Relaxed structures from a DFT study of tBuCOOH adsorbed on bare Cu2O(111)

They can include metastable forms and reference structures, such as a clean host or a free molecule. Learned potentials proposed many of the starting structures, and made any amorphous part.

A slab (C5Cu64H10O34), relaxed in r2SCAN+rVV10 with the first 48 atoms held:
113
Lattice="11.9648 0 0 -5.9824 10.3618 0 0 0 30" pbc="T T F"
O 3.5 1.739 5
O 9.482 1.739 5
O 0.509 6.92 5
O 6.491 6.92 5
Cu -1.04 2.603 5.627
Cu 4.942 2.603 5.627
Cu -4.031 7.784 5.627
Cu 1.951 7.784 5.627
Cu 3.378 0.077 5.687
Cu 9.361 0.077 5.687
Cu 2.124 2.662 5.716
Cu 8.107 2.662 5.716
Cu 0.387 5.258 5.687
Cu 6.369 5.258 5.687
Cu -0.867 7.843 5.716
Cu 5.116 7.843 5.716
O 0.505 3.472 6.111
O 6.487 3.472 6.111
O -2.486 8.653 6.111
O 3.496 8.653 6.111
Cu -2.011 4.684 6.224
Cu 3.971 4.684 6.224
Cu -5.002 9.865 6.224
Cu 0.98 9.865 6.224
O -0.15 0.395 7.472
O 5.833 0.395 7.472
O -3.141 5.576 7.472
O 2.841 5.576 7.472
Cu 0.05 3.676 7.914
Cu 6.032 3.676 7.914
Cu -2.941 8.857 7.914
Cu 3.041 8.857 7.914
Cu 1.334 1.229 8.211
Cu 4.325 1.218 8.158
Cu 7.316 1.229 8.211
Cu 10.307 1.218 8.158
Cu -1.658 6.41 8.211
Cu 1.334 6.399 8.158
Cu 4.325 6.41 8.211
Cu 7.316 6.399 8.158
Cu 2.772 3.872 8.253
Cu 8.754 3.872 8.253
Cu -0.219 9.053 8.253
Cu 5.763 9.053 8.253
O 2.842 2.11 8.836
O 8.824 2.11 8.836
O -0.149 7.291 8.836
O 5.833 7.291 8.836
O -0.245 3.718 9.748
O 5.817 3.926 9.74
O 2.659 8.883 9.732
O -3.2 9.106 9.739
Cu -1.696 4.732 10.296
Cu -4.789 9.858 10.33
Cu 1.242 9.913 10.329
Cu -0.307 1.983 10.402
Cu 1.25 4.557 10.449
Cu 7.308 4.825 10.383
Cu 2.717 7.17 10.428
Cu -3.148 7.396 10.447
Cu -1.7 9.989 10.378
Cu 5.829 2.217 10.453
Cu 4.291 4.69 10.459
Cu 4.161 9.687 10.453
Cu 8.77 1.837 10.665
Cu 2.955 2.139 10.671
Cu -0.253 7.023 10.655
Cu 5.922 7.322 10.665
O -3.137 5.66 11.046
O 11.606 0.253 11.064
O 5.782 0.48 11.06
O 2.729 5.449 11.118
O 8.713 1.48 12.498
O 3.092 2.177 12.517
Cu 9.085 4.426 12.463
O -0.394 6.682 12.479
O 6.018 7.408 12.501
Cu 0.005 9.659 12.514
Cu 0.71 0.377 12.619
Cu 4.256 7.946 12.684
Cu 4.654 3.118 12.798
Cu 6.094 5.579 12.782
Cu 1.375 2.716 12.919
Cu 7.415 2.737 12.874
Cu -0.389 4.878 12.887
Cu 2.986 5.454 12.935
Cu 1.144 7.574 12.946
Cu -1.668 7.948 12.897
Cu -4.418 8.373 12.876
Cu 2.544 10.055 12.914
Cu 3.093 0.386 12.962
Cu 10.263 2.383 12.961
O 6.162 3.894 13.431
O -0.227 3.215 13.575
O 2.671 8.348 13.556
O -2.901 9.06 13.586
O 3.261 5.29 14.752
H 3.055 7.721 14.847
H 6.239 5.449 15.7
C 3.629 6.03 15.685
O 3.457 7.313 15.716
H 4.698 3.506 15.924
C 5.856 5.857 16.64
H 5.964 6.942 16.632
C 4.279 3.919 16.843
H 3.24 3.592 16.924
C 4.386 5.442 16.856
H 6.459 5.452 17.455
H 4.835 3.514 17.69
C 3.862 6.021 18.173
H 3.953 7.106 18.193
H 2.814 5.758 18.328
H 4.442 5.607 19

A slab (C5Cu64H10O34), relaxed in r2SCAN+rVV10 with the first 48 atoms held:
113
Lattice="11.9648 0 0 -5.9824 10.3618 0 0 0 30" pbc="T T F"
O 3.5 1.739 5
O 9.482 1.739 5
O 0.509 6.92 5
O 6.491 6.92 5
Cu -1.04 2.603 5.627
Cu 4.942 2.603 5.627
Cu -4.031 7.784 5.627
Cu 1.951 7.784 5.627
Cu 3.378 0.077 5.687
Cu 9.361 0.077 5.687
Cu 2.124 2.662 5.716
Cu 8.107 2.662 5.716
Cu 0.387 5.258 5.687
Cu 6.369 5.258 5.687
Cu -0.867 7.843 5.716
Cu 5.116 7.843 5.716
O 0.505 3.472 6.111
O 6.487 3.472 6.111
O -2.486 8.653 6.111
O 3.496 8.653 6.111
Cu -2.011 4.684 6.224
Cu 3.971 4.684 6.224
Cu -5.002 9.865 6.224
Cu 0.98 9.865 6.224
O -0.15 0.395 7.472
O 5.833 0.395 7.472
O -3.141 5.576 7.472
O 2.841 5.576 7.472
Cu 0.05 3.676 7.914
Cu 6.032 3.676 7.914
Cu -2.941 8.857 7.914
Cu 3.041 8.857 7.914
Cu 1.334 1.229 8.211
Cu 4.325 1.218 8.158
Cu 7.316 1.229 8.211
Cu 10.307 1.218 8.158
Cu -1.658 6.41 8.211
Cu 1.334 6.399 8.158
Cu 4.325 6.41 8.211
Cu 7.316 6.399 8.158
Cu 2.772 3.872 8.253
Cu 8.754 3.872 8.253
Cu -0.219 9.053 8.253
Cu 5.763 9.053 8.253
O 2.842 2.11 8.836
O 8.824 2.11 8.836
O -0.149 7.291 8.836
O 5.833 7.291 8.836
O -0.245 3.719 9.748
O 5.819 3.927 9.74
O 2.657 8.886 9.732
O -3.203 9.107 9.739
Cu -1.697 4.732 10.297
Cu -4.792 9.858 10.332
Cu 1.24 9.914 10.33
Cu -0.308 1.985 10.403
Cu 1.25 4.559 10.446
Cu 7.308 4.827 10.385
Cu 2.717 7.171 10.426
Cu -3.151 7.398 10.447
Cu -1.703 9.99 10.377
Cu 5.828 2.219 10.454
Cu 4.294 4.691 10.459
Cu 4.159 9.689 10.452
Cu 8.767 1.839 10.665
Cu 2.953 2.142 10.672
Cu -0.258 7.024 10.654
Cu 5.919 7.321 10.665
O -3.138 5.662 11.047
O 11.604 0.255 11.064
O 5.779 0.482 11.058
O 2.732 5.45 11.113
O 8.708 1.485 12.498
O 3.086 2.181 12.518
Cu 9.079 4.43 12.465
O -0.404 6.685 12.477
O 6.014 7.407 12.502
Cu -0.004 9.666 12.516
Cu 0.705 0.381 12.62
Cu 4.254 7.94 12.693
Cu 4.646 3.122 12.805
Cu 6.087 5.581 12.793
Cu 1.369 2.719 12.921
Cu 7.409 2.741 12.875
Cu -0.394 4.882 12.888
Cu 2.946 5.452 12.935
Cu 1.136 7.578 12.935
Cu -1.675 7.952 12.897
Cu -4.423 8.376 12.876
Cu 2.539 10.059 12.91
Cu 3.089 0.39 12.963
Cu 10.258 2.387 12.963
O 6.154 3.895 13.438
O 2.665 8.351 13.548
O -0.232 3.219 13.578
O -2.907 9.065 13.587
O 3.132 5.281 14.761
H 2.993 7.721 14.839
C 3.427 6.011 15.727
O 3.316 7.3 15.737
H 5.814 4.844 15.819
H 3.851 3.346 16.222
H 5.913 6.437 16.606
C 5.553 5.412 16.715
C 4.029 5.382 16.964
C 3.56 3.933 17.093
H 2.475 3.874 17.2
H 6.057 4.96 17.572
H 4.016 3.487 17.979
H 4.043 7.209 18.148
C 3.68 6.185 18.217
H 2.601 6.213 18.38
H 4.142 5.711 19.085

A slab (C5Cu64H10O34), relaxed in r2SCAN+rVV10 with the first 48 atoms held:
113
Lattice="11.9648 0 0 -5.9824 10.3618 0 0 0 30" pbc="T T F"
O 3.5 1.739 5
O 9.482 1.739 5
O 0.509 6.92 5
O 6.491 6.92 5
Cu -1.04 2.603 5.627
Cu 4.942 2.603 5.627
Cu -4.031 7.784 5.627
Cu 1.951 7.784 5.627
Cu 3.378 0.077 5.687
Cu 9.361 0.077 5.687
Cu 2.124 2.662 5.716
Cu 8.107 2.662 5.716
Cu 0.387 5.258 5.687
Cu 6.369 5.258 5.687
Cu -0.867 7.843 5.716
Cu 5.116 7.843 5.716
O 0.505 3.472 6.111
O 6.487 3.472 6.111
O -2.486 8.653 6.111
O 3.496 8.653 6.111
Cu -2.011 4.684 6.224
Cu 3.971 4.684 6.224
Cu -5.002 9.865 6.224
Cu 0.98 9.865 6.224
O -0.15 0.395 7.472
O 5.833 0.395 7.472
O -3.141 5.576 7.472
O 2.841 5.576 7.472
Cu 0.05 3.676 7.914
Cu 6.032 3.676 7.914
Cu -2.941 8.857 7.914
Cu 3.041 8.857 7.914
Cu 1.334 1.229 8.211
Cu 4.325 1.218 8.158
Cu 7.316 1.229 8.211
Cu 10.307 1.218 8.158
Cu -1.658 6.41 8.211
Cu 1.334 6.399 8.158
Cu 4.325 6.41 8.211
Cu 7.316 6.399 8.158
Cu 2.772 3.872 8.253
Cu 8.754 3.872 8.253
Cu -0.219 9.053 8.253
Cu 5.763 9.053 8.253
O 2.842 2.11 8.836
O 8.824 2.11 8.836
O -0.149 7.291 8.836
O 5.833 7.291 8.836
O 5.749 3.749 9.748
O -0.172 3.909 9.743
O -3.304 8.867 9.735
O 2.771 9.084 9.741
Cu 4.281 4.745 10.289
Cu -4.72 9.912 10.315
Cu 1.191 9.872 10.324
Cu 5.693 2.015 10.399
Cu -0.166 2.195 10.439
Cu 1.317 4.802 10.393
Cu -1.815 9.713 10.442
Cu 4.278 9.963 10.37
Cu 7.254 4.557 10.47
Cu -1.694 4.682 10.459
Cu -3.257 7.158 10.465
Cu 2.827 7.375 10.451
Cu 2.773 1.865 10.666
Cu 8.903 2.064 10.668
Cu 5.786 7.006 10.661
Cu -0.109 7.365 10.662
O -0.203 0.46 11.042
O 5.628 0.288 11.057
O 2.824 5.642 11.065
O 8.73 5.435 11.166
O 2.694 1.562 12.501
O 9.036 2.011 12.51
Cu 3.174 4.439 12.482
O 5.691 6.617 12.483
O -0.033 7.442 12.498
Cu 5.992 9.596 12.466
Cu 6.654 0.249 12.651
Cu -1.406 3.025 12.728
Cu 0.014 5.597 12.664
Cu -1.773 7.979 12.811
Cu 7.34 2.601 12.928
Cu 1.387 2.798 12.882
Cu 5.647 4.824 12.918
Cu -2.756 5.336 12.947
Cu 4.369 7.834 12.903
Cu 1.55 8.293 12.899
Cu -3.46 10.127 12.897
Cu 9.059 0.221 12.957
Cu 4.272 2.387 12.991
Cu 7.183 7.581 12.98
O 0.051 3.911 13.412
O 5.771 3.16 13.613
O -3.343 8.462 13.583
O 3.101 8.901 13.6
H -0.37 4.366 14.725
O -2.607 5.386 14.792
O -0.602 4.823 15.644
C -1.746 5.422 15.693
H -1.688 8.077 15.703
H -3.896 7.053 16.22
H -0.196 7.453 16.451
C -1.266 7.611 16.598
C -1.988 6.283 16.915
C -3.483 6.545 17.091
H 7.932 5.615 17.241
H -1.404 8.296 17.436
H -3.634 7.179 17.967
H -0.318 5.476 18.055
C -1.388 5.644 18.167
H -1.865 4.688 18.388
H -1.548 6.308 19.019

A slab (C5Cu64H10O34), relaxed in r2SCAN+rVV10 with the first 48 atoms held:
113
Lattice="11.9648 0 0 -5.9824 10.3618 0 0 0 30" pbc="T T F"
O 3.5 1.739 5
O 9.482 1.739 5
O 0.509 6.92 5
O 6.491 6.92 5
Cu -1.04 2.603 5.627
Cu 4.942 2.603 5.627
Cu -4.031 7.784 5.627
Cu 1.951 7.784 5.627
Cu 3.378 0.077 5.687
Cu 9.361 0.077 5.687
Cu 2.124 2.662 5.716
Cu 8.107 2.662 5.716
Cu 0.387 5.258 5.687
Cu 6.369 5.258 5.687
Cu -0.867 7.843 5.716
Cu 5.116 7.843 5.716
O 0.505 3.472 6.111
O 6.487 3.472 6.111
O -2.486 8.653 6.111
O 3.496 8.653 6.111
Cu -2.011 4.684 6.224
Cu 3.971 4.684 6.224
Cu -5.002 9.865 6.224
Cu 0.98 9.865 6.224
O -0.15 0.395 7.472
O 5.833 0.395 7.472
O -3.141 5.576 7.472
O 2.841 5.576 7.472
Cu 0.05 3.676 7.914
Cu 6.032 3.676 7.914
Cu -2.941 8.857 7.914
Cu 3.041 8.857 7.914
Cu 1.334 1.229 8.211
Cu 4.325 1.218 8.158
Cu 7.316 1.229 8.211
Cu 10.307 1.218 8.158
Cu -1.658 6.41 8.211
Cu 1.334 6.399 8.158
Cu 4.325 6.41 8.211
Cu 7.316 6.399 8.158
Cu 2.772 3.872 8.253
Cu 8.754 3.872 8.253
Cu -0.219 9.053 8.253
Cu 5.763 9.053 8.253
O 2.842 2.11 8.836
O 8.824 2.11 8.836
O -0.149 7.291 8.836
O 5.833 7.291 8.836
O 5.725 3.883 9.738
O -3.252 8.944 9.744
O 2.666 9.073 9.722
O -0.186 3.705 9.751
Cu 1.264 4.725 10.303
Cu 7.308 4.684 10.307
Cu -1.754 9.913 10.274
Cu 4.235 4.775 10.374
Cu -3.173 7.212 10.397
Cu 2.697 7.359 10.418
Cu 4.197 9.844 10.429
Cu 1.204 9.979 10.406
Cu -0.208 1.99 10.456
Cu 5.699 2.177 10.454
Cu -1.659 4.563 10.453
Cu -4.747 9.765 10.458
Cu 2.781 1.821 10.662
Cu 8.687 2.157 10.662
Cu -0.192 7.05 10.668
Cu 5.669 7.205 10.662
O 2.732 5.629 11.039
O 11.708 0.263 11.135
O 5.679 0.447 11.076
O -3.126 5.486 11.056
Cu 2.528 4.369 12.436
O 2.816 1.394 12.48
O 8.547 2.225 12.497
O -0.168 6.733 12.505
O 5.462 7.133 12.496
Cu -0.657 9.591 12.476
Cu 3.932 8.167 12.616
Cu 8.52 0.397 12.742
Cu 7.832 5.367 12.656
Cu 10.284 2.755 12.836
Cu 11.311 0.08 12.929
Cu 4.138 2.608 12.915
Cu 6.96 3.062 12.912
Cu 0.006 4.929 12.88
Cu 7.153 7.734 12.924
Cu 1.148 7.964 12.881
Cu -3.128 9.968 12.929
Cu 1.326 2.365 12.965
Cu 5.43 5.345 12.955
Cu -1.748 7.545 13.004
O 2.508 9.053 13.409
O -0.104 3.261 13.56
O 5.41 3.67 13.614
O -3.254 8.306 13.632
H 3.138 9.12 14.696
O 5.386 10.159 14.755
O 3.63 9.053 15.632
C 4.828 9.532 15.678
H 7.053 8.043 15.779
H 1.339 0.092 16.347
H 5.664 7.109 16.388
C 6.365 7.915 16.619
C 5.622 9.231 16.932
C -5.327 10.344 17.189
H 0.16 0.94 17.354
H 6.948 7.621 17.495
H 4.003 8.222 17.982
C 4.703 9.041 18.138
H -4.744 10.1 18.078
H 4.129 9.946 18.343
H 5.31 8.817 19.017

A slab (C5Cu64H10O34), relaxed in r2SCAN+rVV10 with the first 48 atoms held:
113
Lattice="11.9648 0 0 -5.9824 10.3618 0 0 0 30" pbc="T T F"
O 3.5 1.739 5
O 9.482 1.739 5
O 0.509 6.92 5
O 6.491 6.92 5
Cu -1.04 2.603 5.627
Cu 4.942 2.603 5.627
Cu -4.031 7.784 5.627
Cu 1.951 7.784 5.627
Cu 3.378 0.077 5.687
Cu 9.361 0.077 5.687
Cu 2.124 2.662 5.716
Cu 8.107 2.662 5.716
Cu 0.387 5.258 5.687
Cu 6.369 5.258 5.687
Cu -0.867 7.843 5.716
Cu 5.116 7.843 5.716
O 0.505 3.472 6.111
O 6.487 3.472 6.111
O -2.486 8.653 6.111
O 3.496 8.653 6.111
Cu -2.011 4.684 6.224
Cu 3.971 4.684 6.224
Cu -5.002 9.865 6.224
Cu 0.98 9.865 6.224
O -0.15 0.395 7.472
O 5.833 0.395 7.472
O -3.141 5.576 7.472
O 2.841 5.576 7.472
Cu 0.05 3.676 7.914
Cu 6.032 3.676 7.914
Cu -2.941 8.857 7.914
Cu 3.041 8.857 7.914
Cu 1.334 1.229 8.211
Cu 4.325 1.218 8.158
Cu 7.316 1.229 8.211
Cu 10.307 1.218 8.158
Cu -1.658 6.41 8.211
Cu 1.334 6.399 8.158
Cu 4.325 6.41 8.211
Cu 7.316 6.399 8.158
Cu 2.772 3.872 8.253
Cu 8.754 3.872 8.253
Cu -0.219 9.053 8.253
Cu 5.763 9.053 8.253
O 2.842 2.11 8.836
O 8.824 2.11 8.836
O -0.149 7.291 8.836
O 5.833 7.291 8.836
O -0.333 3.701 9.732
O 5.773 3.925 9.739
O 2.748 8.9 9.749
O -3.157 9.108 9.74
Cu -1.75 4.732 10.329
Cu 4.183 4.677 10.331
Cu 1.296 9.913 10.296
Cu -0.275 1.988 10.429
Cu 5.824 2.215 10.447
Cu 7.273 4.809 10.377
Cu 2.685 7.165 10.402
Cu -1.666 10.007 10.383
Cu 1.168 4.507 10.452
Cu -3.146 7.399 10.452
Cu 4.243 9.739 10.451
Cu -4.682 9.872 10.46
Cu 8.718 1.842 10.655
Cu 2.93 2.142 10.665
Cu -0.204 7.019 10.665
Cu 5.944 7.322 10.672
O 5.836 0.479 11.045
O 11.704 0.268 11.122
O 2.631 5.435 11.063
O -3.192 5.662 11.058
O 8.573 1.501 12.478
O 3.025 2.229 12.501
Cu 8.974 4.481 12.513
O -0.262 6.663 12.497
O 6.078 7.359 12.518
Cu 0.11 9.607 12.462
Cu 3.697 5.56 12.619
Cu 1.264 2.763 12.687
Cu 3.098 0.401 12.783
Cu -4.325 8.3 12.8
Cu -0.021 0.274 12.941
Cu 10.112 2.394 12.94
Cu 7.302 2.768 12.898
Cu 4.553 3.194 12.876
Cu -0.45 4.876 12.909
Cu -1.562 7.919 12.87
Cu 4.362 7.898 12.922
Cu 2.599 10.06 12.889
Cu 6.081 5.569 12.963
Cu 1.288 7.565 12.964
O -2.816 9.076 13.427
O -0.324 3.169 13.549
O 6.071 3.882 13.588
O 2.761 8.397 13.58
O 0.21 0.112 14.765
H 0.033 2.548 14.84
C 0.539 0.852 15.713
O 0.396 2.138 15.727
H -2.982 10.194 15.711
H -4.829 8.577 16.152
H 3.02 1.428 16.501
C 2.734 0.381 16.618
C 1.225 0.247 16.918
C -5.124 9.131 17.044
H 5.768 8.998 17.189
H -2.687 10.323 17.454
H -4.605 8.706 17.904
H 1.16 2.059 18.125
C 0.87 1.011 18.194
H -0.201 0.964 18.398
H 1.397 0.561 19.037

A slab (C5Cu64H10O34), relaxed in r2SCAN+rVV10 with the first 48 atoms held:
113
Lattice="11.9648 0 0 -5.9824 10.3618 0 0 0 30" pbc="T T F"
O 3.5 1.739 5
O 9.482 1.739 5
O 0.509 6.92 5
O 6.491 6.92 5
Cu -1.04 2.603 5.627
Cu 4.942 2.603 5.627
Cu -4.031 7.784 5.627
Cu 1.951 7.784 5.627
Cu 3.378 0.077 5.687
Cu 9.361 0.077 5.687
Cu 2.124 2.662 5.716
Cu 8.107 2.662 5.716
Cu 0.387 5.258 5.687
Cu 6.369 5.258 5.687
Cu -0.867 7.843 5.716
Cu 5.116 7.843 5.716
O 0.505 3.472 6.111
O 6.487 3.472 6.111
O -2.486 8.653 6.111
O 3.496 8.653 6.111
Cu -2.011 4.684 6.224
Cu 3.971 4.684 6.224
Cu -5.002 9.865 6.224
Cu 0.98 9.865 6.224
O -0.15 0.395 7.472
O 5.833 0.395 7.472
O -3.141 5.576 7.472
O 2.841 5.576 7.472
Cu 0.05 3.676 7.914
Cu 6.032 3.676 7.914
Cu -2.941 8.857 7.914
Cu 3.041 8.857 7.914
Cu 1.334 1.229 8.211
Cu 4.325 1.218 8.158
Cu 7.316 1.229 8.211
Cu 10.307 1.218 8.158
Cu -1.658 6.41 8.211
Cu 1.334 6.399 8.158
Cu 4.325 6.41 8.211
Cu 7.316 6.399 8.158
Cu 2.772 3.872 8.253
Cu 8.754 3.872 8.253
Cu -0.219 9.053 8.253
Cu 5.763 9.053 8.253
O 2.842 2.11 8.836
O 8.824 2.11 8.836
O -0.149 7.291 8.836
O 5.833 7.291 8.836
O -0.333 3.704 9.732
O 5.772 3.926 9.739
O 2.746 8.899 9.748
O -3.156 9.108 9.74
Cu -1.751 4.733 10.329
Cu 4.183 4.677 10.331
Cu 1.295 9.914 10.297
Cu -0.275 1.99 10.427
Cu 5.824 2.216 10.447
Cu 7.272 4.809 10.378
Cu 2.684 7.165 10.402
Cu 4.241 9.739 10.448
Cu -1.665 10.007 10.384
Cu 1.168 4.508 10.452
Cu -3.145 7.399 10.454
Cu -4.681 9.871 10.458
Cu 8.719 1.843 10.655
Cu 2.93 2.141 10.665
Cu -0.206 7.02 10.665
Cu 5.945 7.322 10.671
O 5.836 0.48 11.046
O 11.704 0.269 11.116
O 2.631 5.435 11.064
O -3.193 5.663 11.059
O 8.575 1.503 12.478
O 3.025 2.228 12.501
Cu 8.976 4.482 12.515
O -0.265 6.664 12.498
O 6.081 7.361 12.517
Cu 0.107 9.609 12.463
Cu 3.7 5.561 12.618
Cu 1.264 2.763 12.688
Cu 3.1 0.4 12.787
Cu -4.323 8.303 12.803
Cu -0.023 0.274 12.935
Cu 10.114 2.395 12.942
Cu 7.303 2.77 12.897
Cu 4.553 3.194 12.875
Cu -0.45 4.877 12.912
Cu -1.563 7.921 12.876
Cu 4.363 7.9 12.919
Cu 2.599 10.061 12.887
Cu 6.083 5.57 12.962
Cu 1.286 7.566 12.961
O -2.816 9.078 13.437
O -0.323 3.17 13.553
O 6.07 3.883 13.586
O 2.761 8.397 13.575
O 0.217 0.107 14.757
H 0.041 2.542 14.844
H 3.104 0.043 15.736
C 0.561 0.843 15.702
O 0.414 2.129 15.724
H -4.578 8.611 16.039
H 2.962 1.59 16.608
C 2.763 0.518 16.66
C 1.264 0.239 16.897
C -4.956 9.093 16.942
H 5.947 8.859 17.037
H 3.334 0.099 17.491
H -4.432 8.673 17.802
C 0.801 0.908 18.193
H 0.988 1.98 18.176
H -0.266 0.747 18.36
H 1.345 0.473 19.033

A slab (C5Cu64H10O34), relaxed in r2SCAN+rVV10 with the first 48 atoms held:
113
Lattice="11.9648 0 0 -5.9824 10.3618 0 0 0 30" pbc="T T F"
O 3.5 1.739 5
O 9.482 1.739 5
O 0.509 6.92 5
O 6.491 6.92 5
Cu -1.04 2.603 5.627
Cu 4.942 2.603 5.627
Cu -4.031 7.784 5.627
Cu 1.951 7.784 5.627
Cu 3.378 0.077 5.687
Cu 9.361 0.077 5.687
Cu 2.124 2.662 5.716
Cu 8.107 2.662 5.716
Cu 0.387 5.258 5.687
Cu 6.369 5.258 5.687
Cu -0.867 7.843 5.716
Cu 5.116 7.843 5.716
O 0.505 3.472 6.111
O 6.487 3.472 6.111
O -2.486 8.653 6.111
O 3.496 8.653 6.111
Cu -2.011 4.684 6.224
Cu 3.971 4.684 6.224
Cu -5.002 9.865 6.224
Cu 0.98 9.865 6.224
O -0.15 0.395 7.472
O 5.833 0.395 7.472
O -3.141 5.576 7.472
O 2.841 5.576 7.472
Cu 0.05 3.676 7.914
Cu 6.032 3.676 7.914
Cu -2.941 8.857 7.914
Cu 3.041 8.857 7.914
Cu 1.334 1.229 8.211
Cu 4.325 1.218 8.158
Cu 7.316 1.229 8.211
Cu 10.307 1.218 8.158
Cu -1.658 6.41 8.211
Cu 1.334 6.399 8.158
Cu 4.325 6.41 8.211
Cu 7.316 6.399 8.158
Cu 2.772 3.872 8.253
Cu 8.754 3.872 8.253
Cu -0.219 9.053 8.253
Cu 5.763 9.053 8.253
O 2.842 2.11 8.836
O 8.824 2.11 8.836
O -0.149 7.291 8.836
O 5.833 7.291 8.836
O -0.334 3.708 9.732
O 5.772 3.927 9.739
O 2.743 8.899 9.748
O -3.153 9.108 9.74
Cu -1.752 4.735 10.331
Cu 4.182 4.677 10.332
Cu 1.293 9.914 10.298
Cu -0.275 1.993 10.424
Cu 5.823 2.218 10.448
Cu 7.272 4.81 10.378
Cu 2.682 7.165 10.402
Cu 4.239 9.74 10.443
Cu -1.664 10.008 10.385
Cu 1.168 4.51 10.452
Cu -3.144 7.4 10.455
Cu -4.68 9.872 10.455
Cu 8.716 1.844 10.655
Cu 2.928 2.141 10.665
Cu -0.207 7.021 10.666
Cu 5.946 7.324 10.672
O 5.836 0.482 11.049
O 11.704 0.27 11.105
O 2.631 5.436 11.064
O -3.195 5.664 11.06
O 8.572 1.505 12.478
O 3.022 2.229 12.502
Cu 8.972 4.485 12.517
O -0.266 6.665 12.499
O 6.081 7.364 12.518
Cu 0.106 9.611 12.466
Cu 3.698 5.565 12.62
Cu 1.262 2.761 12.699
Cu 3.098 0.402 12.793
Cu -4.323 8.305 12.805
Cu -0.045 0.274 12.926
Cu 10.111 2.398 12.94
Cu 7.3 2.772 12.896
Cu 4.55 3.196 12.874
Cu -0.452 4.878 12.915
Cu -1.563 7.922 12.878
Cu 4.363 7.902 12.92
Cu 2.598 10.063 12.886
Cu 6.081 5.573 12.962
Cu 1.285 7.567 12.962
O -2.816 9.079 13.44
O -0.326 3.17 13.556
O 6.067 3.886 13.585
O 2.76 8.399 13.575
O 0.17 0.1 14.748
H 0.003 2.536 14.849
C 0.477 0.826 15.714
O 0.339 2.113 15.741
H -2.992 10.316 15.819
H -4.755 8.57 16.075
C 2.638 0.434 16.736
H 2.872 1.499 16.697
C 1.124 0.202 16.93
H 5.752 8.862 17.031
C -5.142 9.064 16.966
H -2.81 10.354 17.58
H -4.655 8.629 17.841
C 0.644 0.884 18.212
H 0.864 1.951 18.203
H -0.432 0.756 18.346
H 1.149 0.433 19.067

A slab (C5Cu64H10O34), relaxed in r2SCAN+rVV10 with the first 48 atoms held:
113
Lattice="11.9648 0 0 -5.9824 10.3618 0 0 0 30" pbc="T T F"
O 3.5 1.739 5
O 9.482 1.739 5
O 0.509 6.92 5
O 6.491 6.92 5
Cu -1.04 2.603 5.627
Cu 4.942 2.603 5.627
Cu -4.031 7.784 5.627
Cu 1.951 7.784 5.627
Cu 3.378 0.077 5.687
Cu 9.361 0.077 5.687
Cu 2.124 2.662 5.716
Cu 8.107 2.662 5.716
Cu 0.387 5.258 5.687
Cu 6.369 5.258 5.687
Cu -0.867 7.843 5.716
Cu 5.116 7.843 5.716
O 0.505 3.472 6.111
O 6.487 3.472 6.111
O -2.486 8.653 6.111
O 3.496 8.653 6.111
Cu -2.011 4.684 6.224
Cu 3.971 4.684 6.224
Cu -5.002 9.865 6.224
Cu 0.98 9.865 6.224
O -0.15 0.395 7.472
O 5.833 0.395 7.472
O -3.141 5.576 7.472
O 2.841 5.576 7.472
Cu 0.05 3.676 7.914
Cu 6.032 3.676 7.914
Cu -2.941 8.857 7.914
Cu 3.041 8.857 7.914
Cu 1.334 1.229 8.211
Cu 4.325 1.218 8.158
Cu 7.316 1.229 8.211
Cu 10.307 1.218 8.158
Cu -1.658 6.41 8.211
Cu 1.334 6.399 8.158
Cu 4.325 6.41 8.211
Cu 7.316 6.399 8.158
Cu 2.772 3.872 8.253
Cu 8.754 3.872 8.253
Cu -0.219 9.053 8.253
Cu 5.763 9.053 8.253
O 2.842 2.11 8.836
O 8.824 2.11 8.836
O -0.149 7.291 8.836
O 5.833 7.291 8.836
O -0.312 3.691 9.735
O 5.758 3.898 9.74
O 2.754 8.929 9.747
O -3.16 9.083 9.744
Cu -1.732 4.732 10.314
Cu 4.181 4.691 10.324
Cu 1.287 9.926 10.29
Cu 1.176 4.536 10.44
Cu 7.265 4.777 10.369
Cu 2.701 7.196 10.4
Cu -3.158 7.368 10.441
Cu -1.674 9.979 10.398
Cu -0.264 1.982 10.459
Cu 5.813 2.19 10.451
Cu 4.261 9.739 10.461
Cu -4.683 9.858 10.454
Cu 8.778 1.821 10.661
Cu 2.877 2.176 10.663
Cu -0.227 7.044 10.666
Cu 5.905 7.234 10.668
O -3.199 5.634 11.045
O 11.723 0.255 11.15
O 5.813 0.459 11.07
O 2.636 5.469 11.06
O 8.686 1.418 12.481
O 2.95 2.248 12.499
Cu 8.978 4.392 12.456
O -0.313 6.733 12.501
O 6.034 7.169 12.509
Cu 0.174 9.603 12.476
Cu 2.99 0.406 12.681
Cu 3.654 5.403 12.658
Cu -4.408 8.188 12.716
Cu 1.213 2.781 12.829
Cu 0.208 0.126 12.936
Cu 7.36 2.632 12.901
Cu 4.537 3.091 12.901
Cu -0.476 4.934 12.9
Cu 4.338 7.761 12.926
Cu -1.619 7.97 12.883
Cu 2.651 9.987 12.916
Cu 10.175 2.384 12.983
Cu 6.061 5.379 12.954
Cu 1.267 7.553 12.991
O -2.959 9.079 13.416
O -0.356 3.271 13.592
O 6.09 3.697 13.597
O 2.769 8.322 13.61
H -3.419 9.489 14.729
O 0.305 0.112 14.781
C 1.128 0.084 15.718
O -3.693 9.882 15.667
H 0.838 2.717 15.904
H 10.757 1.361 16.364
H 2.415 2.246 16.584
C 1.337 2.254 16.759
C 0.801 0.825 16.998
C 11.252 0.875 17.204
H 4.852 10.234 17.315
H 1.137 2.858 17.646
H 2.579 0.187 18.081
H 11.033 1.441 18.111
C 1.497 0.193 18.202
H -4.818 9.526 18.355
H 1.251 0.765 19.098
